Relaxed structures: Fe13Si3

One point defect at a time was put into Fe13Si3: Si vacancy; Fe vacancy (site 4 of 4). The perfect cell has 32 atoms. Its lattice was held, and the atoms relaxed.

Fe13Si3 (Pm-3m), spin-polarized, relaxed in r2SCAN (doubtful):
{"group": "Pm-3m", "cell": {"a": 5.666}, "sites": [["Fe", "1a", 0, 0, 0], ["Fe", "1b", 0.5, 0.5, 0.5], ["Fe", "3c", 0, 0.5, 0.5], ["Fe", "8g", 0.2507, 0.2507, 0.2507], ["Si", "3d", 0, 0, 0.5]]}

A neutral Si vacancy in Fe13Si3 (Pm-3m), 32-atom cell, spin-polarized, relaxed in PBEsol:
{"group": "I4/mmm", "cell": {"a": 7.837, "c": 11.084}, "sites": [["Fe", "4c", 0, 0.5, 0], ["Fe", "4d", 0, 0.5, 0.25], ["Fe", "4e", 0, 0, 0.2514], ["Fe", "8h", 0.2467, 0.2467, 0.5], ["Fe", "16n", 0, 0.2409, 0.1199], ["Fe", "16n", 0, 0.2517, 0.3729], ["Si", "2b", 0, 0, 0.5], ["Si", "8f", 0.25, 0.25, 0.25]]}

A neutral Si vacancy in Fe13Si3 (Pm-3m), 32-atom cell, spin-polarized, relaxed in r2SCAN (doubtful):
{"group": "I4/mmm", "cell": {"a": 8.013, "c": 11.333}, "sites": [["Fe", "4c", 0, 0.5, 0], ["Fe", "4d", 0, 0.5, 0.25], ["Fe", "4e", 0, 0, 0.2554], ["Fe", "8h", 0.2421, 0.2421, 0.5], ["Fe", "16n", 0, 0.2385, 0.1174], ["Fe", "16n", 0, 0.2532, 0.3732], ["Si", "2b", 0, 0, 0.5], ["Si", "8f", 0.25, 0.25, 0.25]]}

A neutral Fe vacancy (site 4 of 4) in Fe13Si3 (Pm-3m), 32-atom cell, spin-polarized, relaxed in PBEsol:
{"group": "R3m", "cell": {"a": 7.837, "c": 19.197}, "sites": [["Fe", "3a", 0, 0, 0.1248], ["Fe", "3a", 0, 0, 0.2498], ["Fe", "3a", 0, 0, 0.3748], ["Fe", "3a", 0, 0, 0.5], ["Fe", "3a", 0, 0, 0.6235], ["Fe", "3a", 0, 0, 0.752], ["Fe", "3a", 0, 0, 0.9965], ["Fe", "9b", 0.0004, 0.5002, 0.3748], ["Fe", "9b", 0.0016, 0.5008, 0.1245], ["Fe", "9b", 0.0112, 0.5056, 0.5021], ["Fe", "9b", 0.1671, 0.3343, 0.2086], ["Fe", "9b", 0.1673, 0.3346, 0.3333], ["Fe", "9b", 0.1676, 0.3352, 0.9592], ["Si", "9b", 0.001, 0.5005, 0.7505], ["Si", "9b", 0.1734, 0.3468, 0.5816]]}

A neutral Fe vacancy (site 4 of 4) in Fe13Si3 (Pm-3m), 32-atom cell, spin-polarized, relaxed in r2SCAN (doubtful):
{"group": "R3m", "cell": {"a": 8.013, "c": 19.629}, "sites": [["Fe", "3a", 0, 0, 0.1253], ["Fe", "3a", 0, 0, 0.2495], ["Fe", "3a", 0, 0, 0.3739], ["Fe", "3a", 0, 0, 0.4994], ["Fe", "3a", 0, 0, 0.6244], ["Fe", "3a", 0, 0, 0.7521], ["Fe", "3a", 0, 0, 0.998], ["Fe", "9b", 0.0017, 0.5008, 0.1243], ["Fe", "9b", 0.0097, 0.5048, 0.5016], ["Fe", "9b", 0.1669, 0.3339, 0.7081], ["Fe", "9b", 0.167, 0.3339, 0.2089], ["Fe", "9b", 0.1673, 0.3345, 0.3336], ["Fe", "9b", 0.1689, 0.3378, 0.9591], ["Si", "9b", 0.1677, 0.3355, 0.0837], ["Si", "9b", 0.1737, 0.3475, 0.5814]]}
